Relaxed structures: Fd-3m ZnAl2S4(100) on F-43m BN(100)

1 cell of ZnAl2S4(100) on 8 of BN(100), with [01-1] along [001]; the film is strained by +2.3% and +2.3% in the plane and −2.6% along its normal. The learned potential PET-MAD placed the film on the substrate, for up to three pairs of terminations. DFT then relaxed up to 6 Å on each side of the interface, with the rest of the substrate held and the rest of the film rigid, and the same atoms of each slab alone.

The strained slab of Fd-3m ZnAl2S4(100) alone (16 Al, 32 S and 8 Zn atoms), relaxed in r2SCAN+rVV10:
56
Lattice="5.1061 5.1061 0 -5.1061 5.1061 0 0 0 33.6" pbc="T T F"
S -0.572 2.737 6.609
S 0.479 7.455 7
Al -2.535 2.537 7.448
Zn 0.562 3.333 8.428
S -4.981 5.002 9.278
Al 0.025 7.71 9.26
S -2.592 7.565 9.431
S -0.304 5.226 9.555
S -2.649 2.733 9.692
Al -2.735 5.181 9.799
Zn -1.14 1.142 10.744
S -0.208 7.606 11.784
Al 2.49 2.647 11.91
Al -0.081 5.185 11.924
S 0.063 2.708 11.994
S 2.369 5.039 11.962
S -2.518 5.318 12.045
Zn 1.182 8.96 13.152
S 2.342 2.686 14.314
S 0.022 5.02 14.315
Al -0.095 2.577 14.367
Al 2.458 5.129 14.369
S 4.896 5.24 14.423
S 2.576 7.573 14.421
Zn -1.372 6.407 15.584
S -0.204 2.459 16.746
S 2.57 5.247 16.747
Al 5.014 5.129 16.8
Al 2.46 7.682 16.8
S -2.757 5.012 16.854
S 0.017 7.8 16.852
Zn 1.182 3.854 18.015
Al -2.648 5.129 19.233
Al -0.095 7.683 19.23
S 2.342 7.792 19.177
S 0.022 10.126 19.178
S -0.21 5.24 19.287
S -2.531 7.573 19.285
Zn 3.735 6.407 20.448
S 0.034 2.775 21.534
S -2.489 5.258 21.602
S -0.183 7.595 21.632
Al 2.474 2.636 21.668
Al -0.065 5.207 21.686
S 2.344 5.056 21.802
Zn 1.42 8.789 22.858
Al -0.188 2.626 23.779
S -0.086 0.179 23.877
S 2.24 2.674 24.021
S -0.04 5.015 24.154
S -2.425 2.436 24.332
Al 2.597 5.144 24.323
Zn -1.966 5.914 25.159
Al -5.067 5.091 26.119
S 3.059 4.82 26.578
S -3.128 5.397 26.984

The interface (16 Al, 64 B, 64 N, 32 S and 8 Zn atoms), relaxed in r2SCAN+rVV10:
184
Lattice="5.1061 5.1061 0 -5.1061 5.1061 0 0 0 50.4" pbc="T T F"
N -0.002 3.834 7.648
N -2.555 6.387 7.648
N 2.551 6.387 7.648
N -0.002 8.94 7.648
B -0.996 3.83 8.601
B 0.99 3.831 8.601
B -3.549 6.383 8.601
B -1.563 6.384 8.601
B 1.557 6.383 8.601
B 3.543 6.384 8.601
B -0.996 8.936 8.601
B 0.99 8.937 8.601
N -1.277 2.553 9.427
N 1.275 2.553 9.427
N -3.83 5.106 9.427
N -1.278 5.106 9.427
N 1.276 5.106 9.427
N 3.828 5.106 9.427
N -1.277 7.659 9.427
N 1.275 7.659 9.427
B 0 0.021 10.351
B 0 2.533 10.351
B -2.553 2.574 10.351
B 2.553 2.574 10.351
B -2.553 5.086 10.351
B 0 5.127 10.351
B 2.553 5.086 10.351
B 0 7.639 10.351
N -0.001 1.276 11.241
N -2.554 3.829 11.241
N -0.001 3.83 11.232
N 2.553 3.829 11.241
N -2.554 6.383 11.232
N -0.001 6.383 11.241
N 2.553 6.383 11.232
N -0.001 8.936 11.232
B -1.276 1.276 12.141
B 1.276 1.276 12.141
B -3.83 3.83 12.141
B -1.277 3.83 12.141
B 1.277 3.83 12.141
B 3.83 3.83 12.141
B -1.276 6.383 12.141
B 1.276 6.383 12.141
N -1.277 2.553 13.043
N 1.277 2.553 13.043
N -3.83 5.106 13.043
N -1.277 5.106 13.043
N 1.277 5.106 13.043
N 3.83 5.106 13.043
N -1.276 7.659 13.043
N 1.276 7.659 13.043
B 0 0 13.946
B -2.553 2.553 13.946
B 0 2.553 13.946
B 2.553 2.553 13.946
B -2.553 5.106 13.946
B 0 5.106 13.946
B 2.553 5.106 13.946
B 0 7.659 13.946
N 0 1.276 14.849
N -2.553 3.83 14.849
N 0 3.83 14.849
N 2.553 3.83 14.849
N -2.553 6.383 14.849
N 0 6.383 14.849
N 2.553 6.383 14.849
N 0 8.936 14.849
B -1.276 1.276 15.751
B 1.276 1.276 15.751
B -3.83 3.83 15.751
B -1.277 3.83 15.751
B 1.277 3.83 15.751
B 3.83 3.83 15.751
B -1.276 6.383 15.751
B 1.276 6.383 15.751
N -1.277 2.553 16.654
N 1.277 2.553 16.654
N -3.83 5.106 16.654
N -1.277 5.106 16.654
N 1.277 5.106 16.654
N 3.83 5.106 16.654
N -1.276 7.659 16.654
N 1.276 7.659 16.654
B 0 0 17.557
B -2.553 2.553 17.557
B 0 2.553 17.557
B 2.553 2.553 17.557
B -2.553 5.106 17.557
B 0 5.106 17.557
B 2.553 5.106 17.557
B 0 7.659 17.557
N -2.557 6.389 18.446
N -0.014 1.271 18.451
N -2.555 3.833 18.461
N 0.002 3.83 18.456
N 2.554 3.825 18.468
N 0.021 6.388 18.452
N 2.547 6.377 18.47
N 0.002 8.934 18.46
B 1.259 1.293 19.337
B -1.257 6.387 19.324
B -3.835 3.849 19.366
B 1.269 3.812 19.378
B -1.271 3.857 19.354
B 1.291 6.365 19.383
B 3.809 6.378 19.359
B -1.268 8.909 19.375
N -1.286 2.541 20.247
N -1.269 5.159 20.209
N 1.254 2.539 20.257
N -3.836 5.111 20.261
N 1.266 5.083 20.302
N 3.827 5.067 20.287
N -1.247 7.635 20.258
N 1.285 7.701 20.325
B 0.021 0.225 21.062
B -2.527 2.754 21.122
B -2.535 5.373 21.14
B -0.003 7.438 21.12
B -0.002 2.424 21.171
B 2.504 4.909 21.181
B -0.048 5.245 21.189
B -2.568 7.396 21.169
N 0.022 1.245 22.039
N 2.485 3.624 22.031
N -2.336 3.956 21.998
N 0.028 6.428 22.09
S -0.66 3.867 22.444
Al 3.485 6.18 22.85
S -1.207 8.965 22.964
Zn -0.14 5.843 23.882
S -1.43 1.559 25.103
S -4.218 4.389 25.063
S 1.189 4.093 25.221
Al 3.637 4.11 25.299
S -1.666 6.783 25.329
Al 0.981 1.581 25.385
Zn -2.868 3.061 26.368
S 3.481 4.073 27.647
Al 1.053 4.239 27.627
S 1.143 1.794 27.672
S -1.393 4.298 27.719
Al -1.495 6.72 27.685
S 0.941 6.663 27.694
Zn -0.237 0.367 28.888
Al -1.514 4.196 30.103
S 0.929 4.314 30.051
S -1.405 6.634 30.05
Al 1.038 6.75 30.106
S -1.624 1.761 30.157
S -3.957 4.081 30.159
Zn 2.316 2.92 31.32
Al -1.515 1.646 32.536
S -1.631 4.087 32.483
Al -4.068 4.199 32.536
S 1.156 6.861 32.483
S 0.921 1.534 32.59
S 3.709 4.308 32.588
Zn -0.237 5.473 33.751
S -1.405 1.528 34.913
S -4.177 4.314 34.914
Al 1.038 1.644 34.969
S 1.149 4.081 35.023
Al 3.593 4.196 34.967
S -1.624 6.867 35.021
Zn -2.79 2.92 36.184
S 1.167 1.802 37.338
S -1.316 4.325 37.27
S 3.504 4.108 37.368
Al 1.116 4.227 37.422
Al -1.455 6.765 37.404
S 0.965 6.636 37.538
Zn -0.408 0.605 38.594
Al -1.464 4.104 39.515
S -3.912 4.205 39.613
S -1.417 6.531 39.757
S 0.924 4.252 39.89
S -1.655 1.867 40.069
Al 1.053 6.889 40.059
Zn 1.824 2.326 40.895
Al -4.106 4.33 41.856
S 0.729 7.351 42.314
S -3.8 6.27 42.721
